Relaxed structures: P21/c CaTiSiO5(100) on F-43m InP(111)B

2 cells of CaTiSiO5(100) on 8 of InP(111)B, with [010] along [10-1]; the film is strained by +2.8% and −4.3% in the plane and +1.2% along its normal. The learned potential PET-MAD placed the film on the substrate, for up to three pairs of terminations. DFT then relaxed up to 6 Å on each side of the interface, with the rest of the substrate held and the rest of the film rigid, and the same atoms of each slab alone.

The interface (32 Ca, 56 In, 160 O, 56 P, 32 Si and 32 Ti atoms), relaxed in r2SCAN+rVV10:
368
Lattice="8.3241 0 0 0 14.4177 0 0 0 60.48" pbc="T T F"
In 4.173 2.575 6.788
In 2.248 5.921 6.786
In 6.102 5.916 6.787
In 0.011 9.783 6.788
In 1.94 13.124 6.787
In 6.41 13.13 6.786
P 0.015 0.289 6.903
P 1.844 3.461 6.899
P 6.506 3.456 6.903
P 4.177 7.498 6.903
P 2.344 10.665 6.903
P 6.006 10.67 6.899
P 0.013 7.205 6.971
P 4.175 14.414 6.971
In 0.009 0.018 9.491
In 2.071 3.595 9.489
In 6.266 3.595 9.491
In 4.171 7.227 9.491
In 2.104 10.803 9.491
In 6.234 10.804 9.489
In 4.172 -0.001 9.581
In 0.01 7.208 9.581
P 2.083 1.206 10.379
P 6.259 1.204 10.38
P 0.007 4.796 10.379
P 4.169 4.805 10.36
P 2.097 8.413 10.38
P 6.245 8.415 10.379
P 0.007 12.014 10.36
P 4.169 12.005 10.379
In 2.081 1.202 12.92
In 6.243 1.202 12.92
In 0 4.806 12.92
In 4.162 4.806 12.92
In 2.081 8.41 12.92
In 6.243 8.41 12.92
In 0 12.015 12.92
In 4.162 12.015 12.92
P 0 2.403 13.769
P 4.162 2.403 13.769
P 2.081 6.007 13.769
P 6.243 6.007 13.769
P 0 9.612 13.769
P 4.162 9.612 13.769
P 2.081 13.216 13.769
P 6.243 13.216 13.769
In 0 2.403 16.318
In 4.162 2.403 16.318
In 2.081 6.007 16.318
In 6.243 6.007 16.318
In 0 9.612 16.318
In 4.162 9.612 16.318
In 2.081 13.216 16.318
In 6.243 13.216 16.318
P 0 0 17.167
P 4.162 0 17.167
P 2.081 3.604 17.167
P 6.243 3.604 17.167
P 0 7.209 17.167
P 4.162 7.209 17.167
P 2.081 10.813 17.167
P 6.243 10.813 17.167
In 0 0 19.716
In 4.162 0 19.716
In 2.081 3.604 19.716
In 6.243 3.604 19.716
In 0 7.209 19.716
In 4.162 7.209 19.716
In 2.081 10.813 19.716
In 6.243 10.813 19.716
P 2.081 1.202 20.566
P 6.243 1.202 20.566
P 0 4.806 20.566
P 4.162 4.806 20.566
P 2.081 8.41 20.566
P 6.243 8.41 20.566
P 0 12.015 20.566
P 4.162 12.015 20.566
In 2.081 1.202 23.114
In 6.243 1.202 23.114
In 0 4.806 23.114
In 4.162 4.806 23.114
In 2.081 8.41 23.114
In 6.243 8.41 23.114
In 0 12.015 23.114
In 4.162 12.015 23.114
P 4.159 9.594 23.835
P 4.159 2.397 23.898
P 2.067 6.009 23.939
P 6.259 6.021 23.892
P 6.252 13.22 23.889
P 2.074 13.211 24.045
P 0 2.409 24.102
P 0.013 9.618 24.11
In 4.145 9.514 26.303
In 4.173 2.264 26.418
In 6.396 6.12 26.408
In 6.257 13.34 26.395
In 1.956 6.046 26.479
In 8.313 2.275 26.743
In 2.114 13.256 26.658
In 0.067 9.439 26.756
P 6.225 10.861 27.196
P 6.179 3.69 27.31
P 4.181 7.128 27.341
P 2.166 3.601 27.482
P 4.229 14.399 27.513
P 2.25 10.792 27.566
P 8.282 14.342 27.701
P 0.013 7.132 27.763
In 4.205 4.806 28.438
In 4.437 10.97 28.936
Ca 6.091 13.958 29.834
O 4.854 9.282 30.215
O 5.206 1.548 30.362
O 4.379 12.517 30.385
O 4.128 4.999 30.531
O 6.965 10.695 30.923
O 6.953 3.54 31.028
O 2.292 7.059 30.985
O 2.375 14.312 30.966
O 8.265 13.063 31.069
O 1.011 2.208 31.162
O 0 5.739 31.215
O 0.887 9.397 31.159
Ca 3.261 2.25 31.259
Si 6.03 9.426 31.315
Ti 0.502 7.573 31.414
Si 3.236 12.975 31.427
Ti 0.634 0.315 31.549
Si 6.151 2.183 31.478
Si 3.11 5.755 31.541
Ca 6.085 5.756 31.454
Ti 0.284 11.245 31.503
Ti 0.369 3.916 31.615
O 6.896 8.04 31.577
Ca 3.09 9.305 31.585
O 2.248 11.696 31.786
O 7.157 0.996 31.99
O 2.183 4.543 32.131
O 4.119 6.409 32.643
O 5.163 2.732 32.66
O 5.207 9.768 32.685
O 3.967 13.515 32.762
O 0.873 7.517 33.296
O 8.312 11.098 33.336
O 1.015 0.103 33.381
O 8.264 3.732 33.423
O 2.805 2.015 33.874
O 6.439 5.631 33.865
O 2.788 9.24 33.908
O 6.476 12.902 33.987
Si 2.003 0.763 34.544
O 5.17 0.778 34.533
Ca 7.348 0.773 34.485
Ti 4.605 2.588 34.488
O 4.079 4.366 34.522
Si 7.25 4.393 34.549
Ti 4.604 6.205 34.508
Si 1.918 7.995 34.494
Ti 4.617 9.813 34.503
O 4.119 11.544 34.531
Si 7.29 11.621 34.531
Ca 1.948 11.753 34.489
Ti 4.696 13.421 34.458
Ca 1.901 4.316 34.561
O 5.138 7.937 34.61
Ca 7.299 8.007 34.562
O 2.742 6.697 35.042
O 6.416 3.137 35.146
O 6.475 10.321 35.088
O 2.831 13.944 35.186
O 0.975 1.397 35.635
O 0.945 8.575 35.649
O 8.253 5.02 35.657
O 8.306 12.188 35.66
O 4.091 2.348 36.405
O 5.166 5.947 36.404
O 4.091 9.557 36.405
O 5.166 13.155 36.404
O 6.986 0.629 36.931
O 2.243 4.225 36.917
O 6.986 7.838 36.931
O 2.243 11.434 36.917
Si 3.109 2.983 37.536
Si 6.13 6.59 37.547
Si 3.109 10.192 37.536
Si 6.13 13.799 37.547
Ti 0.486 1.109 37.555
Ca 6.042 2.951 37.551
O 8.241 2.998 37.553
Ti 0.43 4.718 37.553
Ca 3.202 6.506 37.566
O 1.008 6.597 37.55
Ti 0.486 8.318 37.555
Ca 6.042 10.16 37.551
O 8.241 10.207 37.553
Ti 0.43 11.927 37.553
Ca 3.202 13.715 37.566
O 1.008 13.806 37.55
O 2.251 1.747 38.166
O 6.997 5.359 38.179
O 2.251 8.956 38.166
O 6.997 12.568 38.179
O 5.147 0.021 38.677
O 4.075 3.636 38.674
O 5.147 7.23 38.677
O 4.075 10.845 38.674
O 8.253 1.011 39.451
O 1.002 4.606 39.453
O 8.253 8.22 39.451
O 1.002 11.815 39.453
O 6.403 2.881 39.956
O 2.823 6.494 39.968
O 6.403 10.089 39.956
O 2.823 13.703 39.968
O 4.078 1.643 40.578
Si 7.271 1.647 40.584
Ca 1.878 1.697 40.571
Ti 4.633 3.503 40.577
O 5.158 5.242 40.576
Ca 7.356 5.25 40.586
Si 1.966 5.254 40.594
Ti 4.602 7.107 40.578
Ca 1.878 8.906 40.571
O 4.078 8.852 40.578
Si 7.271 8.856 40.584
Ti 4.633 10.712 40.577
Si 1.966 12.463 40.594
O 5.158 12.451 40.576
Ca 7.356 12.459 40.586
Ti 4.602 14.316 40.578
O 6.415 0.4 41.201
O 2.83 4.013 41.214
O 6.415 7.609 41.201
O 2.83 11.222 41.214
O 8.237 2.297 41.724
O 0.985 5.89 41.725
O 8.237 9.506 41.724
O 0.985 13.099 41.725
O 5.166 3.252 42.472
O 4.091 6.862 42.473
O 5.166 10.461 42.472
O 4.091 14.071 42.473
O 2.243 1.53 42.984
O 6.986 5.143 42.999
O 2.243 8.739 42.984
O 6.986 12.352 42.999
Si 3.109 0.289 43.604
Ca 6.042 0.256 43.618
O 8.241 0.303 43.621
Ti 0.43 2.024 43.62
Ca 3.202 3.812 43.633
O 1.008 3.902 43.618
Si 6.13 3.896 43.615
Ti 0.486 5.624 43.623
Si 3.109 7.498 43.604
Ca 6.042 7.465 43.618
O 8.241 7.512 43.621
Ti 0.43 9.233 43.62
Ca 3.202 11.021 43.633
O 1.008 11.111 43.618
Si 6.13 11.105 43.615
Ti 0.486 12.833 43.623
O 6.997 2.665 44.246
O 2.251 6.262 44.234
O 6.997 9.874 44.246
O 2.251 13.47 44.234
O 4.075 0.942 44.742
O 5.147 4.535 44.745
O 4.075 8.15 44.742
O 5.147 11.744 44.745
O 1.002 1.911 45.52
O 8.253 5.526 45.519
O 1.002 9.12 45.52
O 8.253 12.735 45.519
O 6.403 0.186 46.023
O 2.823 3.8 46.036
O 6.403 7.395 46.023
O 2.823 11.009 46.036
Ti 4.633 0.809 46.644
O 5.158 2.548 46.644
Ti 4.602 4.413 46.646
Ca 1.878 6.211 46.638
O 4.078 6.157 46.645
Ti 4.633 8.018 46.644
O 5.158 9.757 46.644
Ti 4.602 11.622 46.646
Ca 1.878 13.42 46.638
O 4.078 13.366 46.645
Si 1.966 2.56 46.661
Ca 7.356 2.555 46.654
Si 7.271 6.162 46.652
Si 1.966 9.769 46.661
Ca 7.356 9.764 46.654
Si 7.271 13.371 46.652
O 2.83 1.318 47.282
O 6.415 4.914 47.269
O 2.83 8.527 47.282
O 6.415 12.123 47.269
O 0.985 3.196 47.792
O 8.237 6.811 47.792
O 0.985 10.404 47.792
O 8.237 14.02 47.792
O 5.166 0.558 48.54
O 4.091 4.168 48.541
O 5.166 7.767 48.54
O 4.091 11.377 48.541
O 6.986 2.43 49.044
O 2.253 6.031 49.031
O 6.986 9.639 49.044
O 2.253 13.24 49.031
Si 6.186 1.156 49.645
Si 3.061 4.763 49.638
Si 6.186 8.365 49.645
Si 3.061 11.972 49.638
O 0.998 1.197 49.663
Ca 3.183 1.162 49.669
Ti 0.479 2.937 49.722
Ca 6.062 4.771 49.664
O 8.246 4.802 49.663
Ti 0.441 6.543 49.718
O 0.998 8.406 49.663
Ca 3.183 8.37 49.669
Ti 0.479 10.146 49.722
Ca 6.062 11.98 49.664
O 8.246 12.011 49.663
Ti 0.441 13.752 49.718
O 2.274 3.511 50.306
O 6.972 7.117 50.321
O 2.274 10.72 50.306
O 6.972 14.325 50.321
O 5.195 1.807 50.797
O 4.043 5.418 50.794
O 5.195 9.016 50.797
O 4.043 12.627 50.794
O 8.193 2.846 51.524
O 1.055 6.453 51.517
O 8.193 10.055 51.524
O 1.055 13.662 51.517
O 2.989 1.057 52.11
O 6.251 4.66 52.106
O 2.989 8.266 52.11
O 6.251 11.869 52.106
Ti 4.835 1.594 52.588
Ti 4.406 5.199 52.585
Ti 4.835 8.803 52.588
Ti 4.406 12.408 52.585
Si 7.274 3.516 52.711
Si 1.967 7.119 52.712
Si 7.274 10.725 52.711
Si 1.967 14.328 52.712
Ca 1.752 3.038 52.971
O 4.048 3.403 53.034
Ca 7.487 6.65 52.954
O 5.194 7.006 53.035
Ca 1.752 10.247 52.971
O 4.048 10.612 53.034
Ca 7.487 13.859 52.954
O 5.194 14.215 53.035
O 6.437 2.218 53.279
O 2.803 5.821 53.281
O 6.437 9.427 53.279
O 2.803 13.03 53.281
O 0.972 0.7 53.671
O 8.266 4.308 53.671
O 0.972 7.909 53.671
O 8.266 11.517 53.671

The strained slab of P21/c CaTiSiO5(100) alone (32 Ca, 160 O, 32 Si and 32 Ti atoms), relaxed in r2SCAN+rVV10:
256
Lattice="8.3241 0 0 0 14.4177 0 0 0 38.4" pbc="T T F"
O 5.152 1.273 7.624
O 4.117 4.881 7.622
O 5.152 8.482 7.624
O 4.117 12.09 7.622
O 6.983 3.35 8.01
O 2.282 6.956 8.008
O 6.983 10.559 8.01
O 2.282 14.165 8.008
O 1.049 2.167 8.275
Ca 3.342 2.539 8.323
O 8.217 5.773 8.274
Ca 5.924 6.144 8.33
O 1.049 9.376 8.275
Ca 3.342 9.748 8.323
O 8.217 12.982 8.274
Ca 5.924 13.353 8.33
Si 6.146 2.058 8.588
Si 3.119 5.664 8.586
Si 6.147 9.267 8.588
Si 3.119 12.873 8.586
Ti 0.693 0.391 8.705
Ti 0.249 3.996 8.702
Ti 0.693 7.6 8.705
Ti 0.249 11.205 8.702
O 7.165 0.913 9.196
O 2.102 4.515 9.19
O 7.165 8.121 9.197
O 2.102 11.724 9.19
O 5.228 2.731 9.773
O 4.031 6.336 9.775
O 5.228 9.94 9.773
O 4.031 13.545 9.775
O 1.05 0.158 10.501
O 8.218 3.769 10.498
O 1.05 7.366 10.501
O 8.218 10.977 10.498
O 2.818 2.064 10.987
O 6.442 5.669 10.978
O 2.818 9.273 10.988
O 6.442 12.878 10.978
O 5.176 0.771 11.627
Ca 7.357 0.784 11.631
Ti 4.618 2.626 11.581
Ca 1.904 4.399 11.624
O 4.087 4.377 11.628
Ti 4.644 6.231 11.582
O 5.176 7.98 11.627
Ca 7.357 7.992 11.631
Ti 4.618 9.835 11.581
Ca 1.904 11.607 11.624
O 4.087 11.585 11.628
Ti 4.644 13.44 11.582
Si 2.027 0.816 11.66
Si 7.235 4.423 11.654
Si 2.027 8.025 11.66
Si 7.235 11.632 11.654
O 6.426 3.156 12.263
O 2.84 6.76 12.272
O 6.426 10.365 12.263
O 2.84 13.968 12.272
O 0.99 1.425 12.75
O 8.265 5.036 12.749
O 0.99 8.633 12.75
O 8.265 12.245 12.749
O 4.102 2.364 13.502
O 5.177 5.963 13.502
O 4.102 9.573 13.502
O 5.177 13.172 13.502
O 6.997 0.646 14.028
O 2.254 4.241 14.014
O 6.997 7.854 14.028
O 2.254 11.45 14.014
Si 3.12 3 14.634
Ca 6.053 2.967 14.648
Ti 0.441 4.735 14.65
O 1.019 6.614 14.648
Si 6.141 6.607 14.644
Si 3.12 10.209 14.634
Ca 6.053 10.176 14.648
Ti 0.441 11.944 14.65
O 1.019 13.822 14.648
Si 6.141 13.816 14.644
Ti 0.497 1.126 14.652
O 8.252 3.014 14.65
Ca 3.213 6.523 14.663
Ti 0.497 8.335 14.652
O 8.252 10.223 14.65
Ca 3.213 13.732 14.663
O 2.262 1.764 15.264
O 7.008 5.376 15.276
O 2.262 8.973 15.264
O 7.008 12.585 15.276
O 5.158 0.037 15.774
O 4.086 3.653 15.772
O 5.158 7.246 15.774
O 4.086 10.862 15.772
O 8.264 1.028 16.549
O 1.013 4.623 16.55
O 8.264 8.237 16.549
O 1.013 11.832 16.55
O 6.414 2.897 17.053
O 2.834 6.511 17.065
O 6.414 10.106 17.053
O 2.834 13.72 17.065
Ca 1.889 1.714 17.668
O 4.089 1.66 17.675
Si 7.282 1.664 17.682
Ti 4.644 3.52 17.674
Si 1.977 5.271 17.691
O 5.169 5.259 17.673
Ca 7.367 5.266 17.683
Ti 4.613 7.124 17.675
Ca 1.889 8.922 17.668
O 4.089 8.869 17.675
Si 7.282 8.873 17.682
Ti 4.644 10.729 17.674
Si 1.977 12.48 17.691
O 5.169 12.468 17.673
Ca 7.367 12.475 17.683
Ti 4.613 14.333 17.675
O 6.426 0.417 18.298
O 2.841 4.029 18.312
O 6.426 7.626 18.298
O 2.841 11.238 18.312
O 8.248 2.314 18.821
O 0.996 5.907 18.822
O 8.248 9.523 18.821
O 0.996 13.116 18.822
O 5.177 3.269 19.569
O 4.102 6.879 19.57
O 5.177 10.478 19.569
O 4.102 14.088 19.57
O 2.254 1.547 20.082
O 6.997 5.16 20.096
O 2.254 8.756 20.082
O 6.997 12.369 20.096
Si 3.12 0.306 20.701
Ca 6.053 0.273 20.716
O 8.252 0.32 20.718
Ti 0.441 2.04 20.718
Ca 3.213 3.828 20.731
O 1.019 3.919 20.715
Si 6.141 3.913 20.712
Ti 0.497 5.641 20.72
Si 3.12 7.514 20.701
Ca 6.053 7.482 20.716
O 8.252 7.529 20.718
Ti 0.441 9.249 20.718
Ca 3.213 11.037 20.731
O 1.019 11.128 20.715
Si 6.141 11.121 20.712
Ti 0.497 12.85 20.72
O 7.008 2.681 21.344
O 2.262 6.278 21.331
O 7.008 9.89 21.344
O 2.262 13.487 21.331
O 4.086 0.958 21.839
O 5.158 4.552 21.842
O 4.086 8.167 21.839
O 5.158 11.761 21.842
O 1.013 1.928 22.617
O 8.264 5.543 22.616
O 1.013 9.137 22.617
O 8.264 12.751 22.616
O 6.414 0.203 23.121
O 2.834 3.817 23.133
O 6.414 7.412 23.121
O 2.834 11.025 23.133
Ti 4.644 0.825 23.741
O 5.169 2.565 23.741
Ti 4.613 4.429 23.743
Ca 1.889 6.228 23.735
O 4.089 6.174 23.743
Si 7.282 6.178 23.75
Ti 4.644 8.034 23.741
O 5.169 9.774 23.741
Ti 4.613 11.638 23.743
Ca 1.889 13.437 23.735
O 4.089 13.383 23.743
Si 7.282 13.387 23.75
Si 1.977 2.577 23.759
Ca 7.367 2.572 23.751
Si 1.977 9.786 23.759
Ca 7.367 9.781 23.751
O 2.841 1.335 24.379
O 6.426 4.931 24.366
O 2.841 8.544 24.379
O 6.426 12.14 24.366
O 0.996 3.212 24.89
O 8.248 6.828 24.889
O 0.996 10.421 24.89
O 8.248 14.037 24.889
O 5.177 0.575 25.637
O 4.102 4.184 25.638
O 5.177 7.783 25.637
O 4.102 11.393 25.638
O 6.997 2.447 26.142
O 2.264 6.048 26.128
O 6.997 9.656 26.142
O 2.264 13.257 26.128
Si 6.197 1.173 26.742
Si 3.071 4.78 26.735
Si 6.197 8.382 26.742
Si 3.071 11.989 26.735
O 1.009 1.214 26.76
Ca 3.194 1.178 26.767
Ti 0.49 2.954 26.819
Ca 6.073 4.788 26.762
O 8.257 4.819 26.761
Ti 0.452 6.559 26.815
O 1.009 8.422 26.76
Ca 3.194 8.387 26.767
Ti 0.49 10.163 26.819
Ca 6.073 11.996 26.762
O 8.257 12.028 26.761
Ti 0.452 13.768 26.815
O 2.285 3.528 27.403
O 6.983 7.133 27.418
O 2.285 10.737 27.403
O 6.983 14.342 27.418
O 5.206 1.823 27.894
O 4.054 5.434 27.891
O 5.206 9.032 27.894
O 4.054 12.643 27.891
O 8.204 2.863 28.621
O 1.066 6.47 28.615
O 8.204 10.072 28.621
O 1.066 13.678 28.615
O 3 1.074 29.208
O 6.262 4.676 29.203
O 3 8.283 29.208
O 6.262 11.885 29.203
Ti 4.846 1.611 29.686
Ti 4.417 5.216 29.682
Ti 4.846 8.82 29.686
Ti 4.417 12.425 29.682
Si 7.285 3.533 29.809
Si 1.978 7.136 29.809
Si 7.285 10.742 29.809
Si 1.978 14.344 29.809
Ca 1.763 3.055 30.068
O 4.059 3.419 30.131
Ca 7.498 6.666 30.051
O 5.205 7.023 30.132
Ca 1.763 10.264 30.068
O 4.059 10.628 30.131
Ca 7.498 13.875 30.051
O 5.205 14.232 30.132
O 6.448 2.235 30.377
O 2.814 5.838 30.378
O 6.448 9.444 30.377
O 2.814 13.047 30.378
O 0.983 0.717 30.768
O 8.277 4.325 30.768
O 0.983 7.926 30.768
O 8.277 11.534 30.768

The interface (32 Ca, 56 In, 160 O, 56 P, 32 Si and 32 Ti atoms), relaxed in r2SCAN+rVV10:
368
Lattice="8.3241 0 0 0 14.4177 0 0 0 60.48" pbc="T T F"
In 4.173 2.575 6.795
In 2.248 5.921 6.793
In 6.102 5.916 6.794
In 0.011 9.783 6.795
In 1.94 13.124 6.794
In 6.41 13.13 6.793
P 0.015 0.289 6.911
P 1.844 3.461 6.907
P 6.506 3.456 6.91
P 4.177 7.498 6.911
P 2.344 10.665 6.91
P 6.006 10.67 6.907
P 0.013 7.205 6.978
P 4.175 14.414 6.978
In 0.009 0.018 9.498
In 2.071 3.595 9.496
In 6.266 3.595 9.498
In 4.171 7.227 9.498
In 2.104 10.803 9.498
In 6.234 10.804 9.496
In 4.172 -0.001 9.588
In 0.01 7.208 9.588
P 2.083 1.206 10.386
P 6.259 1.204 10.387
P 0.007 4.796 10.387
P 4.169 4.805 10.367
P 2.097 8.413 10.387
P 6.245 8.415 10.386
P 0.007 12.014 10.367
P 4.169 12.005 10.387
In 2.081 1.202 12.927
In 6.243 1.202 12.927
In 0 4.806 12.927
In 4.162 4.806 12.927
In 2.081 8.41 12.927
In 6.243 8.41 12.927
In 0 12.015 12.927
In 4.162 12.015 12.927
P 0 2.403 13.776
P 4.162 2.403 13.776
P 2.081 6.007 13.776
P 6.243 6.007 13.776
P 0 9.612 13.776
P 4.162 9.612 13.776
P 2.081 13.216 13.776
P 6.243 13.216 13.776
In 0 2.403 16.325
In 4.162 2.403 16.325
In 2.081 6.007 16.325
In 6.243 6.007 16.325
In 0 9.612 16.325
In 4.162 9.612 16.325
In 2.081 13.216 16.325
In 6.243 13.216 16.325
P 0 0 17.175
P 4.162 0 17.175
P 2.081 3.604 17.175
P 6.243 3.604 17.175
P 0 7.209 17.175
P 4.162 7.209 17.175
P 2.081 10.813 17.175
P 6.243 10.813 17.175
In 0 0 19.723
In 4.162 0 19.723
In 2.081 3.604 19.723
In 6.243 3.604 19.723
In 0 7.209 19.723
In 4.162 7.209 19.723
In 2.081 10.813 19.723
In 6.243 10.813 19.723
P 2.081 1.202 20.573
P 6.243 1.202 20.573
P 0 4.806 20.573
P 4.162 4.806 20.573
P 2.081 8.41 20.573
P 6.243 8.41 20.573
P 0 12.015 20.573
P 4.162 12.015 20.573
In 2.081 1.202 23.122
In 6.243 1.202 23.122
In 0 4.806 23.122
In 4.162 4.806 23.122
In 2.081 8.41 23.122
In 6.243 8.41 23.122
In 0 12.015 23.122
In 4.162 12.015 23.122
P 8.321 2.402 23.939
P 0.014 9.597 23.872
P 4.15 9.604 23.933
P 2.088 6.029 23.954
P 6.243 6.013 23.956
P 2.091 13.216 24.007
P 4.158 2.418 24.053
P 6.244 13.21 24.084
In 0.224 10.2 26.26
In 0.015 2.268 26.468
In 2.363 6.124 26.475
In 6.089 6.083 26.486
In 4.042 9.573 26.472
In 4.154 2.239 26.64
In 2.2 13.246 26.598
In 6.25 13.403 26.73
P 6.213 10.757 27.205
P 2.055 3.708 27.387
P 0.042 7.147 27.442
P 6.267 3.63 27.473
P 2.161 10.865 27.638
P 0.119 14.405 27.568
P 4.233 7.325 27.686
P 4.154 0.009 27.773
In 0.037 4.801 28.443
In 7.116 8.998 28.767
O 7.627 10.627 30.155
O 6.534 0.866 30.431
O 6.901 7.657 30.388
Ca 0.304 0.056 30.455
Ca 5.93 3.142 30.525
O 7.931 4.401 30.484
O 1.231 2.22 30.964
O 5.093 5.688 30.99
O 4.905 13.027 30.98
O 3.7 3.365 31.118
O 1.294 9.138 31.062
O 2.519 14.305 31.143
O 2.719 6.921 31.164
O 3.635 10.601 31.161
Si 0.428 10.511 31.296
Ca 0.472 6.853 31.44
Si 5.861 7.063 31.456
Ca 5.854 10.93 31.525
O 1.319 11.883 31.47
Ti 3.107 12.586 31.466
Si 5.73 14.386 31.482
Ti 2.973 1.734 31.64
Si 0.488 3.558 31.555
Ti 3.382 5.282 31.604
Ti 3.094 8.915 31.563
O 4.887 8.279 31.976
O 4.677 0.999 32.208
O 1.531 4.665 32.157
O 6.814 13.72 32.524
O 7.746 3.007 32.632
O 6.806 6.572 32.688
O 7.88 10.297 32.669
O 3.495 12.585 33.3
O 2.546 1.989 33.417
O 3.7 5.562 33.417
O 2.691 9.101 33.382
O 0.791 0.026 33.941
O 0.82 7.271 33.871
O 5.452 10.877 33.875
O 5.447 3.637 33.983
Ti 7.291 13.939 34.381
O 6.754 1.32 34.497
Ti 7.236 3.116 34.46
O 7.84 4.942 34.547
Ti 7.342 6.709 34.512
Si 1.638 8.524 34.516
Ca 4.612 8.45 34.537
O 6.786 8.555 34.523
Ti 7.289 10.331 34.495
Si 4.585 12.122 34.477
Si 1.566 1.302 34.563
Ca 4.563 1.373 34.557
Ca 1.697 4.87 34.551
Si 4.675 4.921 34.577
Ca 1.619 12.187 34.61
O 7.776 12.159 34.569
O 5.407 13.428 34.979
O 0.739 2.571 35.14
O 0.802 9.797 35.095
O 5.51 6.19 35.157
O 3.626 11.539 35.642
O 2.604 0.704 35.654
O 3.641 4.325 35.671
O 2.612 7.906 35.652
O 6.758 3.334 36.421
O 7.832 6.948 36.422
O 6.758 10.543 36.421
O 7.832 14.157 36.422
O 4.909 1.465 36.925
O 1.329 5.06 36.938
O 4.909 8.674 36.925
O 1.329 12.269 36.938
Ti 3.138 0.842 37.546
Ca 0.384 2.648 37.54
O 2.583 2.702 37.547
Ti 3.107 4.447 37.548
O 3.664 6.312 37.546
Ti 3.138 8.051 37.546
Ca 0.384 9.857 37.54
O 2.583 9.911 37.547
Ti 3.107 11.656 37.548
O 3.664 13.52 37.546
Si 5.777 2.698 37.554
Si 0.471 6.3 37.563
Ca 5.862 6.304 37.556
Si 5.777 9.907 37.554
Si 0.471 13.509 37.563
Ca 5.862 13.513 37.556
O 1.336 0.333 38.184
O 4.921 3.945 38.17
O 1.336 7.541 38.184
O 4.921 11.154 38.17
O 6.742 2.048 38.694
O 7.814 5.664 38.694
O 6.742 9.257 38.694
O 7.814 12.873 38.694
O 3.672 1.093 39.442
O 2.596 4.692 39.443
O 3.672 8.302 39.442
O 2.596 11.901 39.443
O 0.749 2.815 39.954
O 5.491 6.411 39.969
O 0.749 10.024 39.954
O 5.491 13.62 39.969
Si 4.635 0.449 40.585
O 7.837 0.443 40.588
Ca 1.708 0.533 40.603
Ti 7.26 2.321 40.59
O 6.746 4.042 40.59
Si 1.614 4.056 40.574
Ca 4.547 4.089 40.588
Ti 7.316 5.93 40.593
Ca 1.708 7.742 40.603
Si 4.635 7.658 40.585
O 7.837 7.652 40.588
Ti 7.26 9.53 40.59
Si 1.614 11.265 40.574
Ca 4.547 11.298 40.588
O 6.746 11.251 40.59
Ti 7.316 13.139 40.593
O 5.502 1.681 41.216
O 0.756 5.293 41.204
O 5.502 8.889 41.216
O 0.756 12.501 41.204
O 2.58 3.404 41.712
O 3.652 7.019 41.715
O 2.58 10.613 41.712
O 3.652 14.228 41.715
O 7.832 2.434 42.49
O 6.758 6.028 42.489
O 7.832 9.643 42.49
O 6.758 13.237 42.489
O 1.329 0.545 43.005
O 4.909 4.159 42.993
O 1.329 7.754 43.005
O 4.909 11.368 42.993
Si 0.471 1.785 43.631
O 3.664 1.797 43.614
Ca 5.862 1.79 43.623
Ti 3.138 3.537 43.614
Ca 0.384 5.343 43.608
O 2.583 5.397 43.615
Si 5.777 5.392 43.622
Ti 3.107 7.141 43.616
Si 0.471 8.994 43.631
O 3.664 9.006 43.614
Ca 5.862 8.999 43.623
Ti 3.138 10.745 43.614
Ca 0.384 12.552 43.608
O 2.583 12.605 43.615
Si 5.777 12.601 43.622
Ti 3.107 14.35 43.616
O 4.921 6.64 44.238
O 4.921 13.849 44.238
O 1.336 3.027 44.252
O 1.336 10.236 44.252
O 7.814 1.15 44.762
O 6.742 4.743 44.761
O 7.814 8.359 44.762
O 6.742 11.952 44.761
O 2.596 0.177 45.51
O 3.672 3.788 45.51
O 2.596 7.386 45.51
O 3.672 10.996 45.51
O 5.491 1.896 46.036
O 0.749 5.509 46.022
O 5.491 9.105 46.036
O 0.749 12.718 46.022
Si 1.614 6.751 46.642
Si 1.614 13.96 46.642
Ti 7.316 1.416 46.66
Si 4.635 3.144 46.652
O 7.837 3.137 46.655
Ca 1.708 3.228 46.671
Ti 7.26 5.016 46.658
O 6.746 6.736 46.658
Ca 4.547 6.783 46.656
Ti 7.316 8.624 46.66
O 7.837 10.346 46.655
Ca 1.708 10.437 46.671
Si 4.635 10.353 46.652
Ti 7.26 12.225 46.658
O 6.746 13.945 46.658
Ca 4.547 13.992 46.656
O 0.756 0.778 47.272
O 5.502 4.375 47.284
O 0.756 7.987 47.272
O 5.502 11.584 47.284
O 3.652 2.504 47.782
O 2.58 6.098 47.78
O 3.652 9.713 47.782
O 2.58 13.307 47.78
O 6.758 1.514 48.557
O 7.832 5.128 48.558
O 6.758 8.723 48.557
O 7.832 12.337 48.558
O 1.33 3.254 49.049
O 4.92 6.86 49.039
O 1.33 10.463 49.049
O 4.92 14.069 49.039
Ca 0.405 0.831 49.656
O 2.59 0.884 49.66
Si 5.728 0.913 49.652
Ti 3.106 2.639 49.72
Ca 5.847 4.443 49.662
Si 0.527 4.519 49.659
O 3.66 4.49 49.661
Ti 3.146 6.244 49.715
Ca 0.405 8.04 49.656
O 2.59 8.092 49.66
Si 5.728 8.122 49.652
Ti 3.106 9.847 49.72
Si 0.527 11.728 49.659
O 3.66 11.699 49.661
Ca 5.847 11.652 49.662
Ti 3.146 13.452 49.715
O 4.936 2.167 50.309
O 1.319 5.769 50.327
O 4.936 9.376 50.309
O 1.319 12.978 50.327
O 6.71 0.262 50.808
O 7.86 3.868 50.808
O 6.71 7.471 50.808
O 7.86 11.077 50.808
O 2.537 2.847 51.525
O 3.718 6.456 51.519
O 2.537 10.056 51.525
O 3.718 13.665 51.519
O 0.593 1.031 52.106
O 5.657 4.636 52.104
O 0.593 8.24 52.106
O 5.657 11.845 52.104
Ti 7.077 0.483 52.597
Ti 7.496 4.085 52.598
Ti 7.077 7.692 52.597
Ti 7.496 11.294 52.598
Si 1.616 2.174 52.711
Si 4.636 5.783 52.707
Si 1.616 9.383 52.711
Si 4.636 12.992 52.707
O 6.714 2.293 53.046
Ca 4.416 2.658 52.975
O 7.857 5.894 53.045
Ca 1.827 6.24 52.951
O 6.714 9.502 53.046
Ca 4.416 9.867 52.975
O 7.857 13.103 53.045
Ca 1.827 13.449 52.951
O 0.784 3.477 53.28
O 5.469 7.081 53.283
O 0.784 10.686 53.28
O 5.469 14.29 53.283
O 2.609 1.387 53.673
O 3.643 4.989 53.666
O 2.609 8.595 53.673
O 3.643 12.198 53.666
